Relaxed surfaces of HfNbZnMn3 (P63mc)

Miller indices refer to the conventional cell with roughly a = 5.1 Å, c = 8.3 Å. A slab's termination, or an adsorbate's site, needn't be the most stable one. Unless it was free, the lattice is the bulk crystal's, which may come from another functional.

A (10-10) slab (6 Hf, 18 Mn, 6 Nb and 6 Zn atoms), relaxed in r2SCAN:
36
Lattice="5.2227 0 0 0 8.2285 0 0 0 26.6387" pbc="T T F"
Mn 2.611 6.186 7.404
Hf 0 4.666 7.678
Nb 0 7.523 7.867
Mn 1.242 2.071 8.293
Mn 3.981 2.071 8.293
Zn 2.611 8.215 8.943
Zn 2.611 4.122 8.982
Mn 1.27 6.17 9.746
Mn 3.953 6.17 9.746
Hf 0 0.514 10.422
Nb 0 3.569 10.422
Mn 2.611 2.043 10.485
Mn 0 6.128 11.841
Hf 2.611 4.632 11.896
Nb 2.611 7.646 11.876
Mn 1.343 2.06 12.58
Mn 3.88 2.06 12.58
Zn 0 4.097 13.349
Zn 0 8.212 13.289
Mn 1.343 6.175 14.058
Mn 3.88 6.175 14.058
Hf 2.611 0.518 14.742
Mn 0 2.014 14.798
Nb 2.611 3.531 14.763
Hf 0 4.628 16.216
Mn 2.611 6.157 16.153
Nb 0 7.683 16.216
Mn 1.27 2.056 16.893
Mn 3.953 2.056 16.893
Zn 2.611 0.007 17.657
Zn 2.611 4.101 17.696
Mn 1.242 6.185 18.345
Mn 3.981 6.185 18.345
Nb 0 3.409 18.772
Hf 0 0.552 18.96
Mn 2.611 2.071 19.234

A (10-11) slab (6 Hf, 18 Mn, 6 Nb and 6 Zn atoms, net moment 1.2 μB), relaxed in r2SCAN with the first 12 atoms held:
36
Lattice="5.2227 0 0 2.6114 9.2989 0 0 0 25.8815" pbc="T T F"
Mn 1.269 3.109 11.333
Mn 3.954 3.109 11.333
Zn 2.611 5.266 11.602
Mn 3.954 7.434 11.948
Mn 6.492 7.434 11.948
Hf 2.611 0.723 12.537
Hf 5.223 5.059 13.133
Mn 5.223 2.087 13.177
Zn 2.611 8.878 13.574
Nb 2.611 3.399 13.932
Mn 2.611 6.359 13.894
Nb 5.223 7.724 14.549
Mn 3.97 5.043 7.575
Mn 6.476 5.043 7.575
Zn 5.223 7.218 7.741
Mn 1.254 0.113 8.155
Mn 3.968 0.113 8.155
Hf 5.223 2.686 8.732
Hf 2.611 7.055 9.274
Mn 2.611 4.09 9.377
Zn 2.611 1.596 9.742
Nb 5.223 5.388 10.125
Mn 5.223 8.356 10.063
Nb 5.223 0.455 10.715
Mn 1.335 1.118 15.159
Mn 3.888 1.118 15.159
Zn 5.223 3.304 15.378
Mn 3.888 5.449 15.822
Mn 6.557 5.449 15.822
Hf 2.611 8.03 16.357
Hf 2.611 3.029 16.951
Mn 2.611 0.102 17.115
Nb 5.223 1.469 17.449
Zn 5.223 6.899 17.482
Mn 5.223 4.219 17.816
Nb 2.611 5.713 17.998

A (11-20) slab (10 Hf, 30 Mn, 10 Nb and 10 Zn atoms), relaxed in r2SCAN:
60
Lattice="8.2285 0 0 0 8.9517 0 0 0 27.5765" pbc="T T F"
Mn 6.419 4.926 7.43
Mn 1.926 3.909 7.473
Mn 6.191 7.426 8.736
Zn 8.172 0.103 8.765
Mn 2.032 1.533 8.773
Hf 4.682 2.999 8.817
Hf 0.52 6.029 8.792
Zn 4.092 8.918 8.807
Nb 7.71 2.979 8.903
Nb 3.558 5.837 8.929
Mn 6.11 5.278 9.948
Mn 6.127 0.846 10.034
Mn 2.081 3.778 9.965
Mn 2.002 8.175 9.979
Nb 3.533 1.616 11.221
Zn 8.214 4.584 11.247
Hf 0.513 1.615 11.279
Mn 6.183 3.048 11.294
Zn 4.102 4.52 11.336
Mn 2.074 6.072 11.291
Hf 4.619 7.525 11.277
Nb 7.651 7.525 11.263
Mn 6.134 0.905 12.491
Mn 6.176 5.402 12.546
Mn 2.049 8.334 12.461
Mn 2.017 3.837 12.585
Zn 4.09 0.181 13.799
Zn 8.204 0.199 13.777
Mn 2.052 1.709 13.811
Hf 4.622 3.151 13.813
Nb 7.641 3.162 13.804
Hf 0.508 6.18 13.763
Nb 3.527 6.17 13.773
Mn 6.166 7.622 13.765
Mn 2.061 3.93 15.03
Mn 6.131 5.495 14.992
Mn 6.163 0.997 15.116
Mn 2.02 8.426 15.085
Zn 8.216 4.811 16.241
Hf 0.504 1.806 16.299
Nb 3.537 1.807 16.314
Mn 6.188 3.259 16.285
Zn 4.099 4.747 16.329
Mn 2.069 6.283 16.282
Hf 4.627 7.717 16.297
Nb 7.647 7.716 16.356
Mn 2.013 8.485 17.542
Mn 6.117 1.156 17.597
Mn 1.996 4.054 17.628
Mn 6.195 5.553 17.611
Nb 7.672 3.494 18.647
Nb 3.595 6.352 18.673
Zn 4.058 0.277 18.811
Zn 8.207 0.414 18.769
Mn 2.077 1.905 18.84
Hf 4.634 3.303 18.784
Hf 0.567 6.332 18.76
Mn 6.147 7.798 18.803
Mn 2.304 4.405 20.147
Mn 6.041 5.423 20.104

A (20-21) slab (12 Hf, 36 Mn, 12 Nb and 12 Zn atoms, net moment 2.2 μB), relaxed in r2SCAN with the first 26 atoms held:
72
Lattice="5.2227 0 0 2.6114 17.0175 0 0 0 27.0545" pbc="T T F"
Nb 5.223 6.657 11.177
Zn 2.611 2.855 11.689
Hf 2.611 16.053 12.119
Mn 3.954 9.04 12.524
Mn 6.492 9.04 12.524
Hf 5.223 11.694 12.515
Mn 2.611 0.473 12.568
Zn 2.611 6.85 12.676
Mn 2.611 13.167 12.832
Nb 5.223 1.95 12.898
Mn 1.269 4.687 12.899
Mn 3.954 4.687 12.899
Nb 5.223 14.615 13.272
Zn 2.611 10.812 13.783
Hf 5.223 6.993 14.213
Hf 2.611 2.634 14.609
Mn 3.954 16.997 14.618
Mn 6.492 16.997 14.618
Mn 2.611 8.43 14.663
Zn 2.611 14.807 14.77
Mn 5.223 4.107 14.926
Nb 5.223 9.908 14.993
Mn 3.954 12.644 14.993
Mn 6.492 12.644 14.993
Nb 2.611 5.555 15.366
Zn 5.223 1.753 15.877
Zn 5.223 3.769 7.53
Hf 2.611 0.134 8.094
Mn 5.223 1.431 8.339
Mn 3.863 10.137 8.385
Mn 6.582 10.137 8.385
Hf 2.611 12.805 8.414
Zn 5.223 7.832 8.528
Mn 5.223 14.354 8.533
Nb 2.611 3.001 8.739
Mn 1.3 5.618 8.743
Mn 3.923 5.618 8.743
Nb 2.611 15.71 9.183
Zn 5.223 11.948 9.574
Hf 2.611 8.047 9.992
Hf 5.223 3.683 10.426
Mn 1.279 1.054 10.452
Mn 3.943 1.054 10.452
Mn 5.223 9.525 10.475
Zn 5.223 15.889 10.616
Mn 2.611 5.23 10.771
Nb 2.611 11.008 10.804
Mn 3.874 13.74 10.789
Mn 6.572 13.74 10.789
Hf 5.223 14.953 16.306
Mn 1.347 7.95 16.725
Mn 3.876 7.95 16.725
Hf 2.611 10.623 16.661
Mn 2.611 16.399 16.732
Zn 5.223 5.778 16.783
Mn 5.223 12.074 17.019
Nb 2.611 0.88 17.103
Mn 1.338 3.606 17.096
Mn 3.884 3.606 17.096
Nb 2.611 13.547 17.566
Zn 5.223 9.67 18.022
Hf 2.611 5.896 18.331
Hf 5.223 1.521 18.727
Mn 3.916 15.989 18.79
Mn 6.529 15.989 18.79
Nb 2.611 8.871 18.922
Zn 5.223 13.79 18.933
Mn 5.223 7.213 18.982
Mn 3.861 11.524 19.133
Mn 6.585 11.524 19.133
Mn 2.611 2.794 19.204
Nb 5.223 4.419 19.165

A (11-22) slab (10 Hf, 30 Mn, 10 Nb and 10 Zn atoms, net moment 1.3 μB), relaxed in r2SCAN with the first 18 atoms held:
60
Lattice="8.9517 0 0 0.1896 9.6567 0 0 0 25.7562" pbc="T T F"
Hf 5.79 1.289 11.008
Hf 7.353 6.14 10.972
Mn 1.341 2.624 11.796
Mn 2.851 7.446 11.807
Nb 5.784 3.866 12.579
Nb 7.359 8.705 12.56
Mn 3.471 1.941 12.821
Zn 8.747 4.369 12.843
Mn 7.943 1.944 12.903
Mn 5.101 6.729 12.887
Mn 0.629 6.803 12.853
Zn 4.396 9.169 12.889
Hf 2.783 4.817 13.125
Hf 1.409 9.623 13.162
Mn 5.722 1.301 13.95
Mn 7.232 6.123 13.96
Nb 1.214 2.543 14.732
Nb 2.788 7.383 14.714
Mn 2.884 0.384 7.597
Mn 8.235 4.533 8.449
Mn 3.557 4.671 8.446
Zn 4.441 2.152 8.53
Nb 5.963 6.462 8.543
Mn 5.353 9.328 8.515
Mn 0.741 9.502 8.508
Nb 7.403 1.764 8.587
Zn 8.881 6.951 8.571
Hf 1.396 2.562 8.909
Hf 2.918 7.441 8.92
Mn 5.891 3.987 9.566
Mn 7.449 8.757 9.723
Nb 2.788 0.347 10.404
Nb 1.411 5.181 10.454
Mn 8.035 3.238 10.648
Mn 3.541 3.239 10.696
Zn 4.358 5.669 10.718
Mn 0.741 8.03 10.73
Mn 5.181 8.108 10.684
Zn 8.808 0.808 10.796
Mn 7.858 0.647 14.967
Zn 4.169 3.071 14.977
Mn 5.032 5.482 15.038
Zn 8.766 7.872 14.988
Mn 3.391 0.631 15.071
Mn 0.534 5.425 15.056
Hf 7.158 3.506 15.256
Hf 5.806 8.308 15.281
Mn 1.316 9.646 16.069
Mn 2.667 4.796 16.164
Nb 5.554 1.237 16.709
Nb 7.177 6.208 16.76
Zn 8.538 1.778 17.149
Mn 3.471 8.922 17.108
Mn 7.976 8.923 17.192
Hf 2.616 2.146 17.262
Mn 5.078 3.966 17.289
Mn 0.252 4.24 17.268
Zn 4.246 6.51 17.25
Hf 1.215 7.031 17.287
Mn 5.691 8.354 18.228

A (11-21) slab (10 Hf, 30 Mn, 10 Nb and 10 Zn atoms, net moment 1.1 μB), relaxed in r2SCAN with the first 21 atoms held:
60
Lattice="8.9517 0 0 -4.3811 8.6078 0 0 0 27.0224" pbc="T T F"
Nb 5.784 5.824 11.559
Zn -0.205 6.377 11.689
Hf 2.783 6.881 11.85
Mn 3.471 4.021 12.275
Mn -1.72 8.355 12.331
Mn -1.009 4.044 12.354
Nb 7.169 1.155 12.746
Zn 4.206 1.686 12.949
Hf 1.219 2.194 13.099
Mn 5.722 3.684 13.528
Mn -3.941 7.995 13.505
Mn 0.53 7.931 13.557
Nb 1.214 5.082 13.975
Zn 4.176 5.635 14.105
Hf -1.788 6.14 14.266
Mn -1.099 3.279 14.691
Mn 2.661 7.613 14.747
Mn 3.372 3.303 14.769
Nb 2.599 0.413 15.162
Zn -0.364 0.944 15.365
Hf 5.6 1.452 15.514
Mn 2.894 1.179 7.547
Mn -0.461 5.918 7.506
Zn 4.477 3.103 8.131
Nb 7.463 2.721 8.215
Hf 1.459 3.693 8.365
Mn 5.105 0.636 8.636
Mn 0.579 0.922 8.618
Mn 5.884 5.208 8.657
Nb 1.459 6.533 9.303
Zn 4.265 7.086 9.295
Hf -1.622 7.612 9.498
Mn -0.899 4.732 9.777
Mn 7.252 0.513 9.928
Mn 3.57 4.72 9.932
Nb 2.784 1.885 10.321
Zn -0.131 2.42 10.598
Hf 5.819 2.922 10.669
Mn 0.541 0.045 11.14
Mn 5.009 0.112 11.077
Mn 1.339 4.424 11.14
Mn 1.125 2.952 15.905
Mn 0.445 7.253 15.92
Mn 4.913 7.193 15.988
Nb 5.628 4.374 16.428
Zn -0.399 4.91 16.473
Hf 2.581 5.397 16.651
Mn 3.241 2.517 17.129
Mn -1.152 2.566 17.232
Mn -1.908 6.864 17.209
Nb 2.597 8.351 17.441
Zn 4.1 0.198 17.789
Hf 1.148 0.685 17.863
Mn 5.537 2.209 18.33
Nb 0.958 3.549 18.516
Mn 0.529 6.342 18.497
Mn 4.599 6.683 18.493
Zn 3.938 4.198 18.857
Hf -1.865 4.583 18.906
Mn 7.919 1.467 19.497

A (21-30) slab (14 Hf, 42 Mn, 14 Nb and 14 Zn atoms), relaxed in r2SCAN:
84
Lattice="8.2285 0 0 0 13.7565 0 0 0 25.9392" pbc="T T F"
Mn 6.438 5.626 7.463
Mn 1.905 4.746 7.727
Hf 4.614 12.77 7.681
Nb 7.546 12.695 7.811
Mn 2.053 11.372 7.867
Mn 6.197 1.686 8.148
Zn 4.122 9.881 8.102
Zn 8.189 9.94 8.064
Mn 6.176 8.374 8.313
Mn 2.054 0.056 8.561
Hf 0.515 7.061 8.631
Nb 3.552 6.9 8.798
Hf 4.654 4.082 9.208
Mn 6.157 10.94 9.196
Nb 7.686 4.059 9.283
Mn 2.047 2.68 9.426
Mn 2.031 9.357 9.421
Zn 4.109 1.142 9.65
Zn 8.226 1.164 9.631
Mn 6.112 6.515 9.89
Mn 6.192 13.394 9.937
Mn 2.089 5.068 10.208
Nb 3.57 11.951 10.202
Hf 0.511 11.944 10.253
Mn 6.162 2.181 10.777
Hf 4.625 8.964 10.816
Nb 7.655 8.959 10.809
Mn 2.038 0.659 11.098
Mn 2.069 7.549 11.097
Zn 8.21 6.07 11.305
Zn 4.108 6.037 11.405
Mn 6.183 4.567 11.635
Mn 6.135 11.507 11.57
Mn 2.048 9.981 11.823
Hf 0.521 3.16 11.862
Nb 3.538 3.153 11.856
Hf 4.626 0.199 12.418
Nb 7.646 0.205 12.425
Mn 6.184 7.118 12.44
Mn 2.055 12.536 12.697
Mn 2.016 5.607 12.762
Zn 4.093 11.022 12.98
Zn 8.208 11.037 12.959
Mn 6.131 2.695 13.178
Mn 6.169 9.523 13.242
Mn 2.069 1.185 13.5
Hf 0.512 8.103 13.521
Nb 3.532 8.097 13.514
Hf 4.635 5.142 14.077
Nb 7.653 5.149 14.083
Mn 6.162 12.078 14.117
Mn 2.068 3.735 14.305
Mn 2.021 10.551 14.37
Zn 8.222 2.265 14.534
Zn 4.096 2.233 14.634
Mn 6.184 0.753 14.843
Mn 6.152 7.643 14.841
Hf 0.511 13.094 15.124
Nb 3.541 13.099 15.13
Mn 2.047 6.121 15.162
Mn 6.203 3.234 15.732
Hf 4.626 10.115 15.686
Nb 7.684 10.108 15.738
Mn 1.998 1.787 16.049
Mn 2.077 8.665 16.002
Zn 4.111 7.139 16.308
Zn 8.223 7.161 16.29
Mn 6.162 5.623 16.513
Mn 6.145 12.702 16.519
Hf 0.539 4.221 16.731
Nb 3.572 4.244 16.657
Mn 2.043 11.119 16.743
Nb 7.667 1.402 17.142
Hf 4.629 1.241 17.309
Mn 6.168 8.247 17.378
Mn 2.062 13.685 17.626
Mn 2.083 6.617 17.791
Zn 0.008 12.178 17.837
Zn 4.074 12.119 17.875
Nb 3.431 9.364 18.128
Mn 6.167 10.687 18.072
Mn 6.02 3.557 18.212
Hf 0.5 9.289 18.258
Mn 2.323 2.676 18.476

A (20-23) slab (14 Hf, 42 Mn, 14 Nb and 14 Zn atoms, net moment 0.5 μB), relaxed in r2SCAN with the first 34 atoms held:
84
Lattice="5.2227 0 0 2.6114 20.9685 0 0 0 27.8066" pbc="T T F"
Zn 2.611 3.782 11.559
Hf 5.223 20.114 11.647
Nb 2.611 13.347 11.808
Mn 1.269 5.851 12.295
Mn 3.954 5.851 12.295
Mn 2.611 16.264 12.312
Mn 5.223 0.369 12.526
Zn 2.611 18.799 12.457
Mn 3.88 10.853 12.599
Mn 6.565 10.853 12.599
Hf 5.223 3.299 13.025
Nb 5.223 17.486 13.205
Hf 5.223 8.288 13.347
Zn 5.223 12.925 13.259
Nb 2.611 1.521 13.508
Mn 2.611 4.438 14.012
Mn 3.88 14.993 13.995
Mn 6.565 14.993 13.995
Zn 2.611 6.973 14.157
Mn 2.611 9.511 14.226
Mn 3.954 19.995 14.299
Mn 6.492 19.995 14.299
Hf 2.611 12.441 14.725
Nb 5.223 5.66 14.905
Zn 5.223 1.098 14.958
Hf 2.611 17.43 15.047
Nb 5.223 10.663 15.207
Mn 1.342 3.167 15.694
Mn 3.88 3.167 15.694
Mn 5.223 13.58 15.712
Zn 5.223 16.115 15.857
Mn 5.223 18.653 15.925
Mn 1.269 8.169 15.999
Mn 3.954 8.169 15.999
Mn 1.248 4.229 7.581
Mn 3.975 4.229 7.581
Zn 5.223 6.357 8.122
Hf 5.223 1.71 8.354
Mn 5.223 18.947 8.834
Mn 1.36 8.467 8.93
Mn 3.862 8.467 8.93
Zn 2.611 0.455 8.959
Mn 2.611 2.965 9.156
Mn 3.86 13.471 9.288
Mn 6.586 13.471 9.288
Hf 2.611 5.931 9.597
Zn 2.611 15.605 9.806
Nb 2.611 20.202 9.907
Hf 2.611 10.904 9.969
Nb 5.223 4.151 10.129
Mn 5.223 7.091 10.603
Mn 3.926 17.714 10.619
Mn 6.519 17.714 10.619
Zn 5.223 9.653 10.754
Mn 1.272 1.667 10.896
Mn 3.951 1.667 10.896
Mn 5.223 12.176 10.858
Hf 5.223 15.147 11.319
Nb 2.611 8.352 11.506
Hf 2.611 0.616 16.402
Zn 2.611 10.285 16.607
Nb 2.611 14.807 16.558
Hf 2.611 5.588 16.718
Nb 2.611 19.777 16.891
Mn 5.223 1.741 17.387
Mn 3.946 12.317 17.43
Mn 6.5 12.317 17.43
Zn 5.223 4.3 17.636
Mn 5.223 6.809 17.719
Mn 3.891 17.352 17.692
Mn 6.554 17.352 17.692
Nb 2.611 3.015 18.046
Hf 5.223 9.731 18.101
Nb 2.611 8.095 18.295
Hf 5.223 14.75 18.407
Zn 5.223 19.451 18.407
Mn 1.279 0.537 19.087
Mn 3.944 0.537 19.087
Mn 2.611 10.745 19.166
Zn 2.611 13.459 19.314
Mn 2.611 16.005 19.447
Nb 5.223 12.18 19.618
Hf 2.611 18.937 19.68
Nb 5.223 17.189 19.904

A (11-23) slab (12 Hf, 36 Mn, 12 Nb and 12 Zn atoms, net moment 0.8 μB), relaxed in r2SCAN with the first 29 atoms held:
72
Lattice="8.9517 0 0 -4.1914 11.1885 0 0 0 26.2125" pbc="T T F"
Hf -1.599 4.733 11.085
Mn 1.341 1.125 11.217
Mn 0.72 6.655 11.219
Mn 5.2 6.735 11.2
Nb 2.978 8.657 11.279
Zn 0.015 9.049 11.691
Hf -2.972 9.442 12.045
Mn 3.471 0.257 12.092
Mn 7.943 0.244 12.172
Nb 5.784 2.192 12.224
Mn 2.851 5.855 12.155
Zn -0.205 2.635 12.58
Hf 2.783 3.021 12.943
Mn 5.101 4.943 13.078
Mn 0.629 5.022 13.058
Nb -1.593 6.945 13.137
Mn 1.53 10.601 13.076
Zn 4.396 7.336 13.549
Hf 1.409 7.73 13.904
Mn 7.232 4.142 14.014
Mn -0.819 9.721 14.031
Mn 3.661 9.734 13.95
Nb 1.214 0.48 14.082
Zn 4.176 0.923 14.439
Hf 7.164 1.309 14.802
Mn 0.53 3.231 14.936
Mn 5.01 3.31 14.917
Mn -3.04 8.889 14.934
Nb 2.788 5.233 14.996
Mn 1.549 4.455 7.666
Zn 4.229 0.939 8.054
Mn 3.831 3.711 8.31
Hf 1.38 1.616 8.443
Mn -0.77 3.65 8.418
Mn 3.052 9.292 8.483
Nb 5.967 5.694 8.84
Zn -0.112 6.045 8.807
Mn 0.717 8.533 9.247
Hf 2.968 6.452 9.307
Mn 5.321 8.484 9.341
Mn 5.897 2.741 9.414
Nb -1.459 10.437 9.584
Zn 4.59 10.814 9.778
Mn 8.065 1.991 10.246
Hf 1.568 11.169 10.247
Mn 3.528 1.957 10.27
Nb 1.432 3.92 10.34
Mn -1.523 7.544 10.315
Zn 4.362 4.325 10.749
Zn -0.195 5.642 15.385
Hf 5.79 5.995 15.746
Mn -0.913 8.019 15.808
Mn 2.702 2.476 15.884
Mn 3.592 8.026 15.935
Nb 1.42 9.971 15.955
Zn 4.355 10.465 16.267
Hf -1.594 10.799 16.615
Nb 7.246 3.503 16.74
Mn 4.964 1.497 16.779
Mn 1.31 7.176 16.802
Mn 0.485 1.629 16.888
Zn 4.322 3.936 17.318
Hf 1.225 4.386 17.472
Nb 5.719 8.395 17.555
Mn 3.536 6.279 17.738
Mn 7.092 0.749 17.822
Mn -1.181 6.153 17.785
Zn -0.259 8.685 18.177
Nb 2.555 1.966 18.361
Hf 2.798 9.125 18.365
Mn -3.684 10.875 18.716
Mn 0.462 11.065 18.66
